Relaxed structures: P4/nmm BaZrN2(001) on F-43m AlSb(110)

3 cells of BaZrN2(001) on 2 of AlSb(110), with [100] along [1-10]; the film is strained by +4.7% and −1.3% in the plane and −1.4% along its normal. The learned potential PET-MAD placed the film on the substrate, for up to three pairs of terminations. DFT then relaxed up to 6 Å on each side of the interface, with the rest of the substrate held and the rest of the film rigid, and the same atoms of each slab alone.

The interface (22 Al, 18 Ba, 36 N, 22 Sb and 18 Zr atoms), relaxed in r2SCAN+rVV10:
116
Lattice="4.3594 0 0 0 12.3304 0 0 0 61.44" pbc="T T F"
Sb 2.175 1.735 6.69
Sb 2.175 7.9 6.69
Al 4.353 0.486 7.5
Al 4.353 6.652 7.5
Al 2.182 3.056 9.018
Al 2.182 9.221 9.018
Sb 0.002 4.606 9.157
Sb 0.002 10.772 9.157
Al 4.359 0.02 11.316
Sb 2.181 1.57 11.271
Al 4.359 6.186 11.316
Sb 2.181 7.736 11.271
Al 2.18 3.083 13.473
Sb 0 4.624 13.473
Al 2.18 9.248 13.473
Sb 0 10.789 13.473
Al 0 0 15.653
Sb 2.18 1.541 15.653
Al 0 6.165 15.653
Sb 2.18 7.707 15.653
Al 2.18 3.083 17.833
Sb 0 4.624 17.833
Al 2.18 9.248 17.833
Sb 0 10.789 17.833
Al 0 0 20.013
Sb 2.18 1.541 20.013
Al 0 6.165 20.013
Sb 2.18 7.707 20.013
Al 2.18 3.083 22.192
Sb 0 4.624 22.192
Al 2.18 9.248 22.192
Sb 0 10.789 22.192
Al 4.357 0.021 24.355
Sb 2.177 1.573 24.398
Al 4.358 6.171 24.358
Sb 2.178 7.714 24.389
Sb 4.358 10.748 26.507
Al 2.175 3.087 26.617
Sb 4.355 4.647 26.558
Al 2.178 9.194 26.621
Al 4.354 0.426 28.192
Al 4.35 6.701 28.217
Sb 2.174 1.701 28.901
Sb 2.17 7.976 29.014
Ba 2.351 10.463 32.204
Ba 2.265 6.391 32.334
Ba 2.285 2.298 32.378
N 4.23 0.221 32.614
N 4.257 4.401 32.641
N 4.241 8.485 32.639
Zr 4.328 0.23 34.572
Zr 4.33 4.37 34.596
Zr 4.328 8.479 34.593
N 2.141 0.251 35.19
N 2.143 4.362 35.199
N 2.143 8.473 35.201
N 4.316 2.299 35.396
N 4.317 6.42 35.425
N 4.314 10.528 35.434
Zr 2.144 2.301 35.995
Zr 2.144 6.42 36
Zr 2.144 10.528 35.996
N 2.142 2.306 37.981
N 2.142 6.416 37.981
N 2.142 10.526 37.981
Ba 4.322 0.252 38.139
Ba 4.322 4.362 38.139
Ba 4.322 8.472 38.139
Ba 2.142 2.307 40.679
Ba 2.142 6.417 40.679
Ba 2.142 10.527 40.679
N 4.321 0.252 40.838
N 4.321 4.362 40.838
N 4.321 8.472 40.838
Zr 4.321 0.252 42.821
Zr 4.321 4.362 42.821
Zr 4.321 8.472 42.821
N 2.141 0.252 43.431
N 2.141 4.362 43.431
N 2.141 8.472 43.431
N 4.321 2.307 43.635
N 4.321 6.417 43.635
N 4.321 10.527 43.635
Zr 2.142 2.307 44.244
Zr 2.142 6.417 44.244
Zr 2.142 10.527 44.244
N 2.142 2.306 46.227
N 2.142 6.416 46.227
N 2.142 10.526 46.227
Ba 4.322 0.252 46.385
Ba 4.322 4.362 46.385
Ba 4.322 8.472 46.385
Ba 2.142 2.307 48.925
Ba 2.142 6.417 48.925
Ba 2.142 10.527 48.925
N 4.321 0.252 49.084
N 4.321 4.362 49.084
N 4.321 8.472 49.084
Zr 4.321 0.251 51.062
Zr 4.321 4.361 51.062
Zr 4.321 8.471 51.062
N 2.14 0.248 51.637
N 2.14 4.359 51.637
N 2.14 8.469 51.637
N 4.323 2.303 51.889
N 4.323 6.413 51.889
N 4.323 10.523 51.889
Zr 2.142 2.304 52.469
Zr 2.142 6.415 52.469
Zr 2.142 10.525 52.469
N 2.135 2.301 54.435
N 2.135 6.411 54.435
N 2.135 10.521 54.435
Ba 4.33 0.25 54.731
Ba 4.33 4.36 54.731
Ba 4.33 8.47 54.731

The strained slab of P4/nmm BaZrN2(001) alone (18 Ba, 36 N and 18 Zr atoms), relaxed in r2SCAN+rVV10:
72
Lattice="4.3594 0 0 0 12.3304 0 0 0 35.84" pbc="T T F"
Ba 2.3 2.316 6.803
Ba 2.307 6.426 6.802
Ba 2.305 10.536 6.802
N 4.236 0.261 7.032
N 4.235 4.37 7.032
N 4.235 8.481 7.032
Zr 4.33 0.261 8.993
Zr 4.33 4.371 8.993
Zr 4.33 8.481 8.993
N 2.142 0.261 9.591
N 2.142 4.371 9.591
N 2.142 8.481 9.591
N 4.314 2.316 9.815
N 4.313 6.426 9.815
N 4.314 10.536 9.815
Zr 2.143 2.316 10.411
Zr 2.143 6.426 10.411
Zr 2.143 10.536 10.411
N 2.139 2.315 12.388
N 2.139 6.425 12.388
N 2.139 10.535 12.388
Ba 4.319 0.261 12.547
Ba 4.319 4.371 12.547
Ba 4.319 8.481 12.547
Ba 2.139 2.316 15.087
Ba 2.139 6.427 15.087
Ba 2.139 10.537 15.087
N 4.318 0.261 15.246
N 4.318 4.371 15.246
N 4.318 8.481 15.246
Zr 4.318 0.261 17.228
Zr 4.318 4.371 17.228
Zr 4.318 8.481 17.228
N 2.139 0.261 17.839
N 2.139 4.371 17.839
N 2.139 8.481 17.839
N 4.318 2.316 18.042
N 4.318 6.426 18.042
N 4.318 10.536 18.042
Zr 2.139 2.316 18.651
Zr 2.139 6.426 18.651
Zr 2.139 10.537 18.651
N 2.139 2.315 20.634
N 2.139 6.425 20.634
N 2.139 10.535 20.634
Ba 4.319 0.261 20.793
Ba 4.319 4.371 20.793
Ba 4.319 8.481 20.793
Ba 2.139 2.316 23.333
Ba 2.139 6.427 23.333
Ba 2.139 10.537 23.333
N 4.318 0.261 23.492
N 4.318 4.371 23.492
N 4.318 8.481 23.492
Zr 4.318 0.26 25.469
Zr 4.318 4.371 25.469
Zr 4.318 8.481 25.469
N 2.137 0.258 26.045
N 2.137 4.368 26.045
N 2.137 8.478 26.045
N 4.32 2.312 26.296
N 4.32 6.422 26.296
N 4.32 10.533 26.296
Zr 2.139 2.314 26.877
Zr 2.139 6.424 26.877
Zr 2.139 10.534 26.877
N 2.132 2.31 28.843
N 2.132 6.42 28.843
N 2.132 10.53 28.843
Ba 4.327 0.259 29.139
Ba 4.327 4.369 29.139
Ba 4.327 8.479 29.139
